Relaxed structures from a DFT study of an adlayer of CH3 on Mo/N-terminated β-Mo2N(001)

They can include metastable forms and reference structures, such as a clean host or a free molecule. Learned potentials proposed many of the starting structures, and made any amorphous part.

A slab (C14H42Mo72N36), relaxed in rev-vdW-DF2 with the first 72 atoms held:
164
Lattice="12.0037 0 0 -3.0009 9.0027 0 0 0 27.5" pbc="T T F"
Mo 1.511 1.5 6
Mo 7.512 1.5 6
Mo -1.49 4.501 6
Mo 4.511 4.501 6
Mo 1.51 7.502 6
Mo 7.512 7.502 6
N 0.01 0 6.094
N 6.012 0 6.094
N 3.011 3.001 6.094
N 9.013 3.001 6.094
N 0.01 6.002 6.094
N 6.012 6.002 6.094
Mo 4.511 1.5 6.189
Mo 10.513 1.5 6.189
Mo 1.511 4.501 6.189
Mo 7.512 4.501 6.189
Mo -1.49 7.502 6.189
Mo 4.511 7.502 6.189
Mo 3.011 0 7.997
Mo 9.013 0 7.997
Mo 0.01 3.001 7.997
Mo 6.012 3.001 7.997
Mo 3.011 6.002 7.997
Mo 9.013 6.002 7.997
N 1.511 1.5 8.091
N 7.512 1.5 8.091
N -1.49 4.501 8.091
N 4.511 4.501 8.091
N 1.51 7.502 8.091
N 7.512 7.502 8.091
Mo 0.01 0 8.185
Mo 6.012 0 8.185
Mo 3.011 3.001 8.185
Mo 9.013 3.001 8.185
Mo 0.01 6.002 8.185
Mo 6.012 6.002 8.185
Mo 4.511 1.5 9.993
Mo 10.513 1.5 9.993
Mo 1.511 4.501 9.993
Mo 7.512 4.501 9.993
Mo -1.49 7.502 9.993
Mo 4.511 7.502 9.993
N 3.011 0 10.088
N 9.013 0 10.088
N 0.01 3.001 10.088
N 6.012 3.001 10.088
N 3.011 6.002 10.088
N 9.013 6.002 10.088
Mo 1.511 1.5 10.182
Mo 7.512 1.5 10.182
Mo -1.49 4.501 10.182
Mo 4.511 4.501 10.182
Mo 1.51 7.502 10.182
Mo 7.512 7.502 10.182
Mo 0.01 0 11.99
Mo 6.012 0 11.99
Mo 3.011 3.001 11.99
Mo 9.013 3.001 11.99
Mo 0.01 6.002 11.99
Mo 6.012 6.002 11.99
N 4.511 1.5 12.084
N 10.513 1.5 12.084
N 1.511 4.501 12.084
N 7.512 4.501 12.084
N -1.49 7.502 12.084
N 4.511 7.502 12.084
Mo 3.011 0 12.178
Mo 9.013 0 12.178
Mo 0.01 3.001 12.178
Mo 6.012 3.001 12.178
Mo 3.011 6.002 12.178
Mo 9.013 6.002 12.178
Mo 1.534 1.5 14.038
Mo 7.535 1.5 14.039
N 2.993 2.995 14.013
N 8.995 2.995 14.014
Mo -1.486 4.5 13.998
Mo 4.514 4.502 13.999
N 0.004 0.025 14.081
N 6.005 0.024 14.082
N 0.008 6.038 14.124
N 6.009 6.038 14.123
Mo 4.588 1.55 14.206
Mo 10.59 1.551 14.206
Mo 1.43 4.493 14.191
Mo 7.431 4.493 14.191
Mo -1.457 7.545 14.198
Mo 1.476 7.517 14.161
Mo 4.544 7.544 14.2
Mo 7.478 7.517 14.159
Mo 3.052 5.941 15.836
Mo 9.056 5.939 15.834
Mo 0.059 3.009 15.933
Mo 6.06 3.01 15.933
Mo 3.136 3.144 16.032
Mo 9.136 3.144 16.033
N -1.311 4.593 16.021
N 4.689 4.596 16.021
N 1.383 1.548 16.102
N 7.384 1.55 16.104
Mo 2.833 8.702 16.101
Mo 8.827 8.696 16.1
Mo 0.022 6.313 16.298
Mo 6.025 6.308 16.298
Mo 2.925 0.271 16.431
Mo 8.925 0.272 16.441
N 1.258 7.977 17.339
N 7.257 7.983 17.35
C -2.075 7.071 17.38
C 3.93 7.072 17.381
H 4.14 2.781 17.608
H 10.14 2.783 17.611
C 2.6 4.559 17.65
C 8.602 4.561 17.65
H 2.073 5.552 17.581
H 8.074 5.553 17.578
H -0.974 7.26 17.572
H 5.031 7.258 17.574
H -2.336 8.141 17.682
H 3.672 8.14 17.686
C 3.474 1.886 17.854
C 9.474 1.888 17.859
H 1.739 3.972 17.945
H 7.742 3.974 17.948
H -0.148 1.642 18.221
H 5.856 1.643 18.222
C 0.114 2.702 18.166
C 6.115 2.704 18.165
H 3.69 6.583 18.33
H 9.691 6.585 18.33
H 4.203 1.381 18.479
H 10.205 1.38 18.48
H 2.69 2.263 18.507
H 8.693 2.264 18.516
H 3.344 4.594 18.455
H 9.347 4.598 18.453
H -0.925 5.012 18.502
H 5.074 5.013 18.505
C -0.067 5.684 18.499
C 5.935 5.682 18.5
C 2.062 0.14 18.736
C 8.064 0.14 18.744
H 1.069 2.769 18.695
H 7.07 2.773 18.693
H 1.117 0.678 18.766
H 7.12 0.681 18.779
H -0.599 3.251 18.787
H 5.402 3.253 18.785
C 1.627 7.938 18.765
C 7.629 7.936 18.775
H 6.777 5.15 18.942
H 0.777 5.155 18.943
H 2.127 7.004 19.048
H 2.299 8.771 19.033
H 8.302 8.768 19.045
H 8.129 7.001 19.052
H -1.118 8.138 19.133
H 4.882 8.139 19.139
H -0.31 6.499 19.188
H 5.696 6.498 19.189
H 0.767 8.024 19.424
H 6.77 8.018 19.436
H 2.713 0.626 19.468
H 8.719 0.624 19.473
